Relaxed structures from a DFT study of the reaction O-SiH3* + N2H4 → O-SiH2(NHNH2)* + H2 (co-reactant's ligand exchange; following O-H* + SiH3(NiPr2) → O-SiH3* + HNiPr2; the grafted Si is bonded to one O of the surface) on α-cristobalite SiO2(101) with 4.9 single silanols per nm²

They can include metastable forms and reference structures, such as a clean host or a free molecule. Learned potentials proposed many of the starting structures, and made any amorphous part.

A slab (H22N2O64Si33), relaxed in r2SCAN+rVV10 with the first 40 atoms held:
121
Lattice="12.8567 0 0 -2.0524 12.6918 0 0 0 25" pbc="T T F"
H 7.08 2.814 6
H 3.353 5.987 6
H -0.375 9.16 6
H 8.755 12.333 6
H 1.73 0.184 6.474
H 10.859 3.357 6.474
H 7.132 6.53 6.474
H 3.405 9.703 6.474
O 5.86 1.102 7.332
O 2.133 4.275 7.332
O 11.262 7.448 7.332
O 7.535 10.621 7.332
Si 6.589 2.542 7.355
Si 2.862 5.715 7.355
Si -0.866 8.888 7.355
Si 8.264 12.061 7.355
Si 2.254 0.295 7.843
O 9.267 0.518 7.774
Si 11.383 3.467 7.843
O 5.539 3.691 7.774
Si 7.656 6.64 7.843
O 1.812 6.864 7.774
Si 3.929 9.813 7.843
O 10.941 10.037 7.774
O 0 2.816 7.898
O 9.129 5.989 7.898
O 5.402 9.162 7.898
O 1.675 12.335 7.898
Si 5.232 0.017 8.345
O 2.383 1.84 8.29
Si 1.505 3.19 8.345
O 11.512 5.013 8.29
Si 10.634 6.363 8.345
O 7.785 8.186 8.29
Si 6.907 9.536 8.345
O 4.058 11.358 8.29
O 7.806 2.577 8.414
O 4.078 5.75 8.414
O 0.351 8.923 8.414
O 9.481 12.096 8.414
Si 10.776 11.237 8.847
Si 9.109 1.721 8.851
O 10.407 2.679 8.863
Si 5.379 4.893 8.854
O 6.68 5.849 8.862
Si 1.65 8.065 8.853
O 2.952 9.021 8.864
O -0.773 12.187 8.867
O 5.234 0.627 9.841
O 1.531 3.835 9.82
O 10.666 7.01 9.82
O 6.928 10.182 9.822
O 10.53 10.652 10.331
O 8.946 1.15 10.355
O 5.204 4.328 10.358
O 1.457 7.493 10.352
O 0.115 2.146 11.241
O 9.196 5.347 11.218
O 5.465 8.526 11.233
Si 4.594 0.428 11.31
Si 0.876 3.577 11.267
Si 9.991 6.759 11.257
Si 6.263 9.935 11.266
O 1.746 11.708 11.348
O 3.602 1.655 11.636
O -0.164 4.771 11.599
O 8.971 7.963 11.592
O 5.255 11.148 11.616
Si 9.432 1.377 11.885
Si 5.675 4.547 11.894
Si 1.928 7.691 11.889
Si 11.041 10.837 11.852
O -0.351 10.181 12.011
O 3.406 7.091 12.124
O 10.899 0.767 12.153
O 7.147 3.932 12.157
O -1.655 12.397 12.237
O 9.536 2.944 12.256
O 5.793 6.116 12.264
O 2.034 9.254 12.286
O 5.786 0.442 12.407
Si 12.46 1.104 12.38
O 2.032 3.619 12.39
Si 8.697 4.316 12.371
O 11.147 6.764 12.388
Si 4.947 7.486 12.371
O 7.425 9.943 12.39
Si 1.163 10.609 12.379
Si -0.39 5.897 12.742
Si 8.739 9.073 12.749
O 8.369 0.612 12.832
Si 3.351 2.769 12.802
O 0.883 6.892 12.831
O 10.012 10.069 12.838
Si 5.066 12.282 12.757
O 4.638 3.765 12.853
O -0.133 1.762 13.846
O 8.933 5.013 13.827
O 5.142 8.188 13.83
O 1.253 11.216 13.874
H 0.781 1.736 14.166
O 3.033 2.097 14.222
H 9.837 4.962 14.169
O -0.746 5.185 14.163
H 6.041 8.171 14.186
O 8.396 8.339 14.16
O 4.879 11.602 14.222
H 8.724 7.442 14.287
H 4.828 10.64 14.261
H 6.149 2.359 14.379
H -0.321 4.343 14.359
H 3.815 1.688 14.756
H 5.287 0.141 15.144
H -0.938 11.795 15.077
H 7.092 1.381 15.29
N 6.243 1.938 15.298
Si 0.382 11.152 15.266
N 5.104 1.081 15.494
H 0.197 9.742 15.682
H 1.147 11.875 16.306
H 4.949 1.014 16.493

A slab (H22N2O64Si33), relaxed in r2SCAN+rVV10 with the first 40 atoms held:
121
Lattice="12.8567 0 0 -2.0524 12.6918 0 0 0 25" pbc="T T F"
H 7.08 2.814 6
H 3.353 5.987 6
H -0.375 9.16 6
H 8.755 12.333 6
H 1.73 0.184 6.474
H 10.859 3.357 6.474
H 7.132 6.53 6.474
H 3.405 9.703 6.474
O 5.86 1.102 7.332
O 2.133 4.275 7.332
O 11.262 7.448 7.332
O 7.535 10.621 7.332
Si 6.589 2.542 7.355
Si 2.862 5.715 7.355
Si -0.866 8.888 7.355
Si 8.264 12.061 7.355
Si 2.254 0.295 7.843
O 9.267 0.518 7.774
Si 11.383 3.467 7.843
O 5.539 3.691 7.774
Si 7.656 6.64 7.843
O 1.812 6.864 7.774
Si 3.929 9.813 7.843
O 10.941 10.037 7.774
O 0 2.816 7.898
O 9.129 5.989 7.898
O 5.402 9.162 7.898
O 1.675 12.335 7.898
Si 5.232 0.017 8.345
O 2.383 1.84 8.29
Si 1.505 3.19 8.345
O 11.512 5.013 8.29
Si 10.634 6.363 8.345
O 7.785 8.186 8.29
Si 6.907 9.536 8.345
O 4.058 11.358 8.29
O 7.806 2.577 8.414
O 4.078 5.75 8.414
O 0.351 8.923 8.414
O 9.481 12.096 8.414
Si 10.775 11.237 8.847
Si 9.109 1.72 8.853
O 10.408 2.679 8.863
Si 5.379 4.893 8.855
O 6.681 5.848 8.862
Si 1.65 8.065 8.853
O 2.952 9.021 8.864
O -0.773 12.186 8.867
O 5.235 0.628 9.84
O 1.526 3.835 9.82
O 10.667 7.011 9.819
O 6.929 10.182 9.822
O 10.52 10.659 10.332
O 8.953 1.15 10.358
O 5.204 4.33 10.36
O 1.457 7.491 10.351
O 9.211 5.333 11.212
O 5.473 8.519 11.229
Si 4.6 0.427 11.311
O 0.137 2.132 11.254
Si 0.882 3.572 11.27
Si 9.995 6.75 11.255
Si 6.268 9.93 11.266
O 1.753 11.706 11.347
O 3.609 1.654 11.642
O -0.165 4.758 11.609
O 8.965 7.945 11.593
O 5.257 11.138 11.62
Si 11.045 10.824 11.85
Si 9.442 1.369 11.889
Si 5.681 4.545 11.895
Si 1.932 7.687 11.887
O -0.344 10.167 11.975
O 3.41 7.088 12.12
O 10.911 0.765 12.159
O 7.153 3.931 12.15
O 9.539 2.935 12.267
O 5.798 6.113 12.27
O 2.037 9.25 12.288
O -1.649 12.377 12.263
O 5.796 0.442 12.405
Si 12.474 1.093 12.393
O 2.045 3.631 12.385
Si 8.704 4.31 12.369
O 11.151 6.76 12.386
Si 4.95 7.483 12.369
O 7.432 9.936 12.388
Si 1.161 10.603 12.368
Si -0.387 5.893 12.744
Si 8.741 9.059 12.748
O 8.381 0.597 12.834
Si 3.357 2.773 12.801
O 0.887 6.887 12.83
O 10.021 10.046 12.833
Si 5.071 12.276 12.757
O 4.65 3.76 12.858
O 8.935 5.015 13.822
O 5.143 8.192 13.826
O -0.115 1.75 13.858
O 1.229 11.217 13.859
H 0.806 1.742 14.165
O 3.019 2.109 14.22
H 9.838 4.966 14.167
O -0.745 5.193 14.171
H 6.038 8.169 14.189
O 8.394 8.329 14.16
O 4.871 11.595 14.222
H 8.716 7.428 14.284
H 4.832 10.633 14.258
H 6.099 2.345 14.437
H -0.312 4.359 14.381
H 3.776 1.66 14.75
H 5.274 0.096 15.141
H -0.726 10.271 15.221
H 7.045 1.364 15.339
N 6.186 1.905 15.348
Si 0.546 11.022 15.339
N 5.059 1.024 15.504
H 0.295 12.362 15.92
H 1.493 10.282 16.21
H 4.885 0.939 16.498

A slab (H22N2O64Si33), relaxed in r2SCAN+rVV10 with the first 40 atoms held:
121
Lattice="12.8567 0 0 -2.0524 12.6918 0 0 0 25" pbc="T T F"
H 7.08 2.814 6
H 3.353 5.987 6
H -0.375 9.16 6
H 8.755 12.333 6
H 1.73 0.184 6.474
H 10.859 3.357 6.474
H 7.132 6.53 6.474
H 3.405 9.703 6.474
O 5.86 1.102 7.332
O 2.133 4.275 7.332
O 11.262 7.448 7.332
O 7.535 10.621 7.332
Si 6.589 2.542 7.355
Si 2.862 5.715 7.355
Si -0.866 8.888 7.355
Si 8.264 12.061 7.355
Si 2.254 0.295 7.843
O 9.267 0.518 7.774
Si 11.383 3.467 7.843
O 5.539 3.691 7.774
Si 7.656 6.64 7.843
O 1.812 6.864 7.774
Si 3.929 9.813 7.843
O 10.941 10.037 7.774
O 0 2.816 7.898
O 9.129 5.989 7.898
O 5.402 9.162 7.898
O 1.675 12.335 7.898
Si 5.232 0.017 8.345
O 2.383 1.84 8.29
Si 1.505 3.19 8.345
O 11.512 5.013 8.29
Si 10.634 6.363 8.345
O 7.785 8.186 8.29
Si 6.907 9.536 8.345
O 4.058 11.358 8.29
O 7.806 2.577 8.414
O 4.078 5.75 8.414
O 0.351 8.923 8.414
O 9.481 12.096 8.414
Si 10.775 11.238 8.847
Si 9.108 1.72 8.851
O 10.407 2.678 8.863
Si 5.379 4.893 8.853
O 6.681 5.848 8.863
Si 1.65 8.065 8.853
O 2.952 9.021 8.864
O -0.774 12.187 8.867
O 5.235 0.63 9.836
O 1.541 3.832 9.823
O 10.668 7.005 9.823
O 6.919 10.187 9.821
O 10.529 10.655 10.333
O 8.939 1.146 10.351
O 5.202 4.327 10.357
O 1.459 7.493 10.354
O 0.135 2.132 11.236
O 9.221 5.33 11.229
O 5.471 8.526 11.231
Si 4.602 0.418 11.305
Si 0.892 3.564 11.27
Si 10.002 6.747 11.262
Si 6.259 9.944 11.27
O 1.738 11.703 11.331
O 3.613 1.651 11.632
O -0.151 4.756 11.607
O 8.978 7.945 11.601
O 5.25 11.141 11.647
Si 9.432 1.352 11.881
Si 5.683 4.548 11.888
Si 1.934 7.689 11.89
Si 11.046 10.831 11.852
O -0.348 10.17 12.006
O 10.91 0.753 12.122
O 7.153 3.935 12.147
O 3.412 7.091 12.126
O 9.538 2.92 12.258
O 5.801 6.116 12.261
O 2.036 9.251 12.29
O -1.644 12.387 12.253
O 5.785 0.423 12.399
Si 12.463 1.094 12.37
O 2.041 3.599 12.403
Si 8.705 4.294 12.371
O 11.161 6.756 12.391
Si 4.954 7.487 12.366
O 7.432 9.936 12.384
Si 1.165 10.607 12.369
Si -0.377 5.886 12.744
Si 8.742 9.067 12.747
O 8.399 0.568 12.832
Si 3.374 2.76 12.797
O 0.894 6.883 12.834
O 10.019 10.058 12.838
Si 5.061 12.285 12.795
O 4.645 3.775 12.857
O -0.152 1.763 13.838
O 8.935 4.977 13.838
O 5.151 8.182 13.83
O 1.253 11.225 13.86
H 0.755 1.717 14.175
O 3.081 2.086 14.227
H 9.849 4.956 14.156
O -0.731 5.17 14.166
H 6.06 8.199 14.162
O 8.395 8.339 14.163
H 4.816 10.599 14.225
O 4.858 11.562 14.24
H -0.341 4.303 14.327
H 8.727 7.443 14.287
H 3.864 1.651 14.711
H 6.071 2.724 14.723
N 6.366 1.794 14.996
H -0.88 11.893 15.121
H 5.391 0.099 15.291
Si 0.417 11.192 15.27
N 5.218 1.083 15.479
H 7.076 1.878 15.715
H 0.179 9.791 15.691
H 1.235 11.878 16.297
H 5.092 1.193 16.482

A slab (H22N2O64Si33), relaxed in r2SCAN+rVV10 with the first 40 atoms held:
121
Lattice="12.8567 0 0 -2.0524 12.6918 0 0 0 25" pbc="T T F"
H 7.08 2.814 6
H 3.353 5.987 6
H -0.375 9.16 6
H 8.755 12.333 6
H 1.73 0.184 6.474
H 10.859 3.357 6.474
H 7.132 6.53 6.474
H 3.405 9.703 6.474
O 5.86 1.102 7.332
O 2.133 4.275 7.332
O 11.262 7.448 7.332
O 7.535 10.621 7.332
Si 6.589 2.542 7.355
Si 2.862 5.715 7.355
Si -0.866 8.888 7.355
Si 8.264 12.061 7.355
Si 2.254 0.294 7.843
O 9.266 0.518 7.774
Si 11.383 3.467 7.843
O 5.539 3.691 7.774
Si 7.656 6.64 7.843
O 1.812 6.864 7.774
Si 3.929 9.813 7.843
O 10.942 10.037 7.774
O 0 2.816 7.898
O 9.129 5.989 7.898
O 5.402 9.162 7.898
O 1.675 12.335 7.898
Si 5.232 0.017 8.345
O 2.383 1.84 8.29
Si 1.505 3.19 8.345
O 11.512 5.013 8.29
Si 10.634 6.363 8.345
O 7.785 8.186 8.29
Si 6.907 9.536 8.345
O 4.058 11.358 8.29
O 7.806 2.577 8.414
O 4.078 5.75 8.414
O 0.351 8.923 8.414
O 9.48 12.096 8.414
Si 5.373 4.893 8.847
Si 1.652 8.066 8.849
Si 10.774 11.234 8.848
Si 9.108 1.723 8.856
O 10.412 2.674 8.864
O 6.682 5.841 8.866
O 2.952 9.025 8.862
O -0.776 12.188 8.867
O 5.264 0.634 9.839
O 1.496 3.818 9.835
O 10.697 6.984 9.829
O 6.953 10.181 9.82
O 5.124 4.327 10.338
O 1.484 7.491 10.345
O 10.529 10.623 10.322
O 8.937 1.193 10.378
O 9.279 5.272 11.217
O 5.539 8.466 11.206
Si 4.621 0.38 11.295
O 0.142 2.126 11.312
Si 0.885 3.57 11.308
Si 10.055 6.696 11.276
Si 6.308 9.891 11.263
O 1.742 11.68 11.255
O 8.997 7.88 11.59
O 5.278 11.081 11.618
O 3.63 1.597 11.662
O -0.138 4.747 11.712
Si 5.685 4.504 11.843
Si 11.059 10.78 11.84
Si 9.404 1.354 11.919
O 7.154 3.85 11.936
Si 1.978 7.697 11.873
O -0.318 10.15 11.97
O 3.454 7.085 12.1
O 10.884 0.757 12.164
O -1.671 12.342 12.225
Si 8.65 4.297 12.348
O 5.83 6.059 12.258
Si 5.002 7.443 12.35
O 2.098 9.265 12.261
Si 1.19 10.595 12.322
O 5.781 0.346 12.423
Si 12.454 1.048 12.394
O 9.487 2.901 12.417
O 2.088 3.595 12.387
O 11.191 6.721 12.418
O 7.473 9.889 12.384
Si 8.775 8.994 12.742
O 8.363 0.536 12.844
Si 3.401 2.75 12.776
Si -0.317 5.912 12.845
O 0.934 6.939 12.824
O 10.052 9.988 12.83
Si 5.066 12.193 12.776
O 4.691 3.722 12.851
O 8.712 5.105 13.748
O 5.216 8.152 13.806
O 1.276 11.265 13.785
O -0.179 1.616 13.904
H 6.125 8.138 14.139
O 8.435 8.238 14.144
H 0.734 1.804 14.161
O 3.043 2.102 14.227
H 8.669 7.298 14.166
H 4.915 10.512 14.234
O 4.868 11.475 14.216
O -0.398 5.349 14.339
H 10.511 2.875 14.355
H 3.655 1.465 14.608
H 8.943 4.634 14.6
H 11.87 4.597 14.605
N 10.838 3.32 15.206
Si 1.682 11.201 15.363
H 2.648 10.115 15.633
H 11.334 2.615 15.741
H 2.276 12.512 15.734
N 9.697 3.844 15.897
H 0.457 10.999 16.172
H 9.196 3.124 16.409
H 10.029 4.533 16.563

A slab (H18O64Si33), relaxed in r2SCAN+rVV10 with the first 40 atoms held:
115
Lattice="12.8567 0 0 -2.0524 12.6918 0 0 0 25" pbc="T T F"
H 7.08 2.814 6
H 3.353 5.987 6
H -0.375 9.16 6
H 8.755 12.333 6
H 1.73 0.184 6.474
H 10.859 3.357 6.474
H 7.132 6.53 6.474
H 3.405 9.703 6.474
O 5.86 1.102 7.332
O 2.133 4.275 7.332
O 11.262 7.448 7.332
O 7.535 10.621 7.332
Si 6.589 2.542 7.355
Si 2.862 5.715 7.355
Si -0.866 8.888 7.355
Si 8.264 12.061 7.355
Si 2.254 0.294 7.843
O 9.266 0.518 7.774
Si 11.383 3.467 7.843
O 5.539 3.691 7.774
Si 7.656 6.64 7.843
O 1.812 6.864 7.774
Si 3.929 9.813 7.843
O 10.942 10.037 7.774
O 0 2.816 7.898
O 9.129 5.989 7.898
O 5.402 9.162 7.898
O 1.675 12.335 7.898
Si 5.232 0.017 8.345
O 2.383 1.84 8.29
Si 1.505 3.19 8.345
O 11.512 5.013 8.29
Si 10.634 6.363 8.345
O 7.785 8.186 8.29
Si 6.907 9.536 8.345
O 4.058 11.358 8.29
O 7.806 2.577 8.414
O 4.078 5.75 8.414
O 0.351 8.923 8.414
O 9.48 12.096 8.414
Si 9.105 1.72 8.849
Si 10.775 11.237 8.848
O 10.41 2.672 8.865
Si 5.38 4.893 8.854
O 6.681 5.849 8.863
Si 1.65 8.066 8.853
O 2.953 9.02 8.864
O -0.776 12.19 8.868
O 5.239 0.635 9.839
O 1.525 3.808 9.835
O 10.68 7.015 9.817
O 6.94 10.184 9.819
O 8.903 1.147 10.343
O 10.535 10.659 10.337
O 5.207 4.328 10.357
O 1.46 7.492 10.352
O 9.287 5.293 11.208
O 5.502 8.503 11.219
Si 4.619 0.401 11.313
O 0.144 2.139 11.331
Si 0.911 3.568 11.302
Si 10.024 6.733 11.257
Si 6.282 9.922 11.264
O 1.747 11.692 11.297
O -0.123 4.763 11.642
O 8.972 7.904 11.605
O 5.266 11.119 11.619
O 3.624 1.623 11.675
Si 9.414 1.331 11.866
Si 5.721 4.54 11.881
Si 1.959 7.693 11.88
Si 11.054 10.805 11.859
O 10.883 0.679 12.047
O -0.329 10.169 11.998
O 7.197 3.928 12.096
O 3.434 7.08 12.095
O 9.569 2.889 12.267
O 5.83 6.106 12.263
O 2.063 9.255 12.277
O -1.671 12.359 12.299
O 5.798 0.385 12.413
Si 12.416 1.054 12.372
O 2.087 3.611 12.404
Si 8.745 4.275 12.354
O 11.184 6.769 12.384
Si 4.974 7.471 12.357
O 7.453 9.919 12.38
Si 1.185 10.607 12.356
Si 8.749 9.031 12.749
O 8.38 0.569 12.836
Si 3.421 2.774 12.803
Si -0.353 5.914 12.758
O 0.924 6.899 12.84
O 10.037 10.011 12.836
Si 5.076 12.234 12.788
O 4.695 3.761 12.851
O -0.231 1.736 13.849
O 8.964 4.982 13.809
O 5.142 8.174 13.818
O 1.302 11.246 13.824
H 9.866 4.948 14.155
O -0.718 5.235 14.195
H 6.039 8.194 14.179
O 8.401 8.312 14.167
O 4.95 11.529 14.235
O 3.226 2.149 14.285
H 8.706 7.405 14.287
H 4.754 10.587 14.255
H 2.339 1.838 14.488
H -0.204 4.468 14.462
H 12.306 1.233 14.602
H -0.352 12.467 15.325
Si 0.812 11.539 15.351
H 0.379 10.276 15.994
H 1.919 12.155 16.108

A slab (H20N2O64Si33), relaxed in r2SCAN+rVV10 with the first 40 atoms held:
119
Lattice="12.8567 0 0 -2.0524 12.6918 0 0 0 25" pbc="T T F"
H 7.08 2.814 6
H 3.353 5.987 6
H -0.375 9.16 6
H 8.755 12.333 6
H 1.73 0.184 6.474
H 10.859 3.357 6.474
H 7.132 6.53 6.474
H 3.405 9.703 6.474
O 5.86 1.102 7.332
O 2.133 4.275 7.332
O 11.262 7.448 7.332
O 7.535 10.621 7.332
Si 6.589 2.542 7.355
Si 2.862 5.715 7.355
Si -0.866 8.888 7.355
Si 8.264 12.061 7.355
Si 2.254 0.295 7.843
O 9.267 0.518 7.774
Si 11.383 3.467 7.843
O 5.539 3.691 7.774
Si 7.656 6.64 7.843
O 1.812 6.864 7.774
Si 3.929 9.813 7.843
O 10.941 10.037 7.774
O 0 2.816 7.898
O 9.129 5.989 7.898
O 5.402 9.162 7.898
O 1.675 12.335 7.898
Si 5.232 0.017 8.345
O 2.383 1.84 8.29
Si 1.505 3.19 8.345
O 11.512 5.013 8.29
Si 10.634 6.363 8.345
O 7.785 8.186 8.29
Si 6.907 9.536 8.345
O 4.058 11.358 8.29
O 7.806 2.577 8.414
O 4.078 5.75 8.414
O 0.351 8.923 8.414
O 9.481 12.096 8.414
Si 10.774 11.237 8.847
Si 9.109 1.72 8.851
O 10.408 2.679 8.863
Si 5.378 4.893 8.855
O 6.68 5.848 8.863
Si 1.65 8.065 8.853
O 2.952 9.021 8.864
O -0.773 12.186 8.867
O 5.235 0.628 9.842
O 1.53 3.834 9.82
O 10.671 7.011 9.819
O 6.929 10.181 9.823
O 10.517 10.659 10.332
O 8.949 1.146 10.353
O 5.199 4.327 10.359
O 1.459 7.488 10.351
O 0.144 2.122 11.245
O 9.224 5.328 11.212
O 5.488 8.506 11.232
Si 4.607 0.407 11.314
Si 0.887 3.563 11.269
Si 10.004 6.746 11.257
Si 6.276 9.921 11.269
O 1.764 11.684 11.328
O -0.162 4.745 11.611
O 8.976 7.94 11.6
O 5.258 11.121 11.631
O 3.61 1.623 11.67
Si 11.051 10.822 11.847
Si 9.444 1.363 11.882
Si 5.686 4.534 11.892
Si 1.937 7.678 11.887
O -0.34 10.161 11.961
O 10.914 0.753 12.138
O 7.162 3.924 12.126
O 3.417 7.081 12.115
O 9.55 2.928 12.26
O 5.804 6.101 12.274
O 2.038 9.238 12.296
O -1.642 12.375 12.26
O 5.799 0.421 12.412
Si 12.473 1.086 12.383
O 2.053 3.618 12.381
Si 8.708 4.3 12.361
O 11.162 6.754 12.387
Si 4.957 7.471 12.369
O 7.443 9.934 12.387
Si 1.164 10.593 12.362
Si -0.38 5.882 12.745
O 8.388 0.589 12.828
Si 3.366 2.766 12.805
O 0.898 6.868 12.829
Si 8.752 9.058 12.75
O 10.033 10.044 12.837
Si 5.082 12.266 12.762
O 4.651 3.756 12.855
O -0.134 1.751 13.848
O 8.934 5.001 13.819
O 5.146 8.177 13.829
O 1.233 11.213 13.84
H 0.778 1.722 14.175
O 2.999 2.134 14.237
H 9.84 4.958 14.156
O -0.741 5.18 14.171
H 6.05 8.184 14.172
O 8.402 8.331 14.165
O 4.901 11.6 14.237
H 8.724 7.431 14.287
H 4.788 10.644 14.266
H -0.322 4.336 14.37
H 3.669 1.607 14.77
H 5.582 0.462 15.153
Si 0.857 11.468 15.407
H -0.307 12.375 15.431
N 4.764 0.695 15.713
H 0.602 10.188 16.103
N 2.162 12.183 16.256
H 5.062 1.291 16.478
H 2.856 11.593 16.695

A slab (H20N2O64Si33), relaxed in r2SCAN+rVV10 with the first 40 atoms held:
119
Lattice="12.8567 0 0 -2.0524 12.6918 0 0 0 25" pbc="T T F"
H 7.08 2.814 6
H 3.353 5.987 6
H -0.375 9.16 6
H 8.755 12.333 6
H 1.73 0.184 6.474
H 10.859 3.357 6.474
H 7.132 6.53 6.474
H 3.405 9.703 6.474
O 5.86 1.102 7.332
O 2.133 4.275 7.332
O 11.262 7.448 7.332
O 7.535 10.621 7.332
Si 6.589 2.542 7.355
Si 2.862 5.715 7.355
Si -0.866 8.888 7.355
Si 8.264 12.061 7.355
Si 2.254 0.295 7.843
O 9.267 0.518 7.774
Si 11.383 3.467 7.843
O 5.539 3.691 7.774
Si 7.656 6.64 7.843
O 1.812 6.864 7.774
Si 3.929 9.813 7.843
O 10.941 10.037 7.774
O 0 2.816 7.898
O 9.129 5.989 7.898
O 5.402 9.162 7.898
O 1.675 12.335 7.898
Si 5.232 0.017 8.345
O 2.383 1.84 8.29
Si 1.505 3.19 8.345
O 11.512 5.013 8.29
Si 10.634 6.363 8.345
O 7.785 8.186 8.29
Si 6.907 9.536 8.345
O 4.058 11.358 8.29
O 7.806 2.577 8.414
O 4.078 5.75 8.414
O 0.351 8.923 8.414
O 9.481 12.096 8.414
Si 9.11 1.722 8.847
Si 10.774 11.238 8.847
O 10.408 2.68 8.863
Si 5.378 4.891 8.853
O 6.68 5.848 8.863
Si 1.649 8.064 8.853
O 2.952 9.02 8.865
O -0.772 12.185 8.867
O 5.248 0.628 9.842
O 1.544 3.834 9.82
O 10.679 7.015 9.817
O 6.905 10.166 9.833
O 8.955 1.149 10.348
O 5.2 4.304 10.348
O 10.512 10.665 10.333
O 1.449 7.488 10.35
O 0.17 2.105 11.228
O 9.217 5.336 11.194
Si 4.617 0.391 11.308
Si 0.902 3.55 11.266
Si 10.009 6.747 11.252
O 5.486 8.527 11.311
Si 6.282 9.937 11.304
O 1.786 11.66 11.309
O -0.156 4.721 11.611
O 8.989 7.944 11.601
O 3.604 1.598 11.66
O 5.292 11.154 11.682
Si 11.061 10.818 11.844
Si 9.465 1.379 11.868
Si 5.696 4.517 11.876
Si 1.938 7.655 11.885
O -0.329 10.153 11.93
O 10.931 0.757 12.121
O 7.173 3.905 12.109
O 3.413 7.043 12.088
O 9.583 2.947 12.236
O 5.809 6.084 12.24
Si 8.715 4.303 12.341
O 2.038 9.213 12.31
Si 1.173 10.573 12.336
O -1.628 12.368 12.27
O 5.788 0.412 12.426
Si 12.488 1.08 12.371
O 2.062 3.596 12.387
O 11.166 6.734 12.382
Si 4.946 7.443 12.395
O 7.474 9.943 12.395
Si -0.379 5.859 12.743
O 8.408 0.633 12.827
Si 3.381 2.745 12.79
O 4.668 3.729 12.843
O 0.899 6.847 12.83
Si 8.772 9.056 12.759
O 10.059 10.037 12.844
Si 5.101 12.311 12.803
O -0.125 1.764 13.832
O 8.931 5.004 13.801
O 1.211 11.226 13.808
O 5.06 8.039 13.897
H 9.838 4.971 14.137
H 0.786 1.736 14.159
O 3.028 2.104 14.231
O -0.734 5.146 14.166
H 8.69 7.391 14.246
H 5.939 8.27 14.218
O 8.453 8.323 14.175
H -0.377 4.263 14.309
O 4.995 11.742 14.313
H 4.133 11.445 14.645
H 3.703 1.568 14.72
H 5.821 0.831 15.347
Si 1.188 11.266 15.428
N 4.897 0.691 15.748
H 0.012 12.069 15.824
H 1.193 9.914 16.028
N 2.659 11.982 15.97
H 4.857 1.192 16.63
H 3.189 11.604 16.744

A slab (H20N2O64Si33), relaxed in r2SCAN+rVV10 with the first 40 atoms held:
119
Lattice="12.8567 0 0 -2.0524 12.6918 0 0 0 25" pbc="T T F"
H 7.08 2.814 6
H 3.353 5.987 6
H -0.375 9.16 6
H 8.755 12.333 6
H 1.73 0.184 6.474
H 10.859 3.357 6.474
H 7.132 6.53 6.474
H 3.405 9.703 6.474
O 5.86 1.102 7.332
O 2.133 4.275 7.332
O 11.262 7.448 7.332
O 7.535 10.621 7.332
Si 6.589 2.542 7.355
Si 2.862 5.715 7.355
Si -0.866 8.888 7.355
Si 8.264 12.061 7.355
Si 2.254 0.295 7.843
O 9.267 0.518 7.774
Si 11.383 3.467 7.843
O 5.539 3.691 7.774
Si 7.656 6.64 7.843
O 1.812 6.864 7.774
Si 3.929 9.813 7.843
O 10.941 10.037 7.774
O 0 2.816 7.898
O 9.129 5.989 7.898
O 5.402 9.162 7.898
O 1.675 12.335 7.898
Si 5.232 0.017 8.345
O 2.383 1.84 8.29
Si 1.505 3.19 8.345
O 11.512 5.013 8.29
Si 10.634 6.363 8.345
O 7.785 8.186 8.29
Si 6.907 9.536 8.345
O 4.058 11.358 8.29
O 7.806 2.577 8.414
O 4.078 5.75 8.414
O 0.351 8.923 8.414
O 9.481 12.096 8.414
Si 10.775 11.238 8.848
Si 9.109 1.72 8.852
O 10.408 2.678 8.863
Si 5.378 4.893 8.855
O 6.681 5.848 8.863
Si 1.65 8.064 8.853
O 2.952 9.021 8.864
O -0.773 12.186 8.867
O 5.231 0.625 9.844
O 1.531 3.839 9.817
O 10.671 7.01 9.82
O 6.932 10.18 9.822
O 1.46 7.484 10.349
O 10.521 10.665 10.335
O 8.946 1.149 10.354
O 5.198 4.329 10.359
O 0.156 2.12 11.241
O 9.225 5.326 11.213
O 5.482 8.509 11.226
Si 4.608 0.41 11.319
Si 0.887 3.567 11.265
Si 10.003 6.745 11.257
Si 6.274 9.921 11.266
O 1.761 11.688 11.347
O -0.171 4.741 11.606
O 8.974 7.939 11.598
O 5.26 11.124 11.625
O 3.612 1.626 11.679
Si 9.443 1.362 11.883
Si 5.685 4.539 11.892
Si 1.936 7.671 11.886
Si 11.05 10.826 11.853
O -0.341 10.165 11.97
O 10.917 0.759 12.133
O 7.159 3.926 12.127
O 3.418 7.078 12.115
O 9.544 2.927 12.267
O 5.807 6.106 12.272
O 2.037 9.232 12.29
O -1.644 12.378 12.273
O 5.802 0.424 12.415
Si 12.474 1.092 12.382
O 2.055 3.635 12.374
Si 8.706 4.301 12.363
O 11.162 6.756 12.386
Si 4.958 7.474 12.366
O 7.438 9.929 12.389
Si 1.164 10.585 12.37
Si -0.384 5.877 12.743
Si 8.749 9.056 12.75
O 8.393 0.579 12.829
Si 3.363 2.777 12.804
O 0.898 6.86 12.827
O 10.028 10.044 12.836
Si 5.081 12.263 12.761
O 4.648 3.765 12.857
O -0.138 1.772 13.842
O 8.931 5.005 13.819
O 5.153 8.184 13.824
O 1.226 11.177 13.857
H 0.777 1.768 14.162
O 2.98 2.152 14.237
H 9.836 4.96 14.159
O -0.743 5.171 14.167
H 6.053 8.161 14.176
O 8.403 8.326 14.163
O 4.869 11.584 14.225
H -0.349 4.31 14.345
H 8.725 7.425 14.282
H 4.887 10.621 14.267
H 3.57 1.473 14.69
H 5.298 0.102 15.12
Si 1.213 11.609 15.42
N 4.381 0.252 15.539
H -0.119 12.104 15.816
H 1.629 10.463 16.262
N 4.443 0.643 16.927
H 4.595 1.644 16.97
H 5.23 0.189 17.378
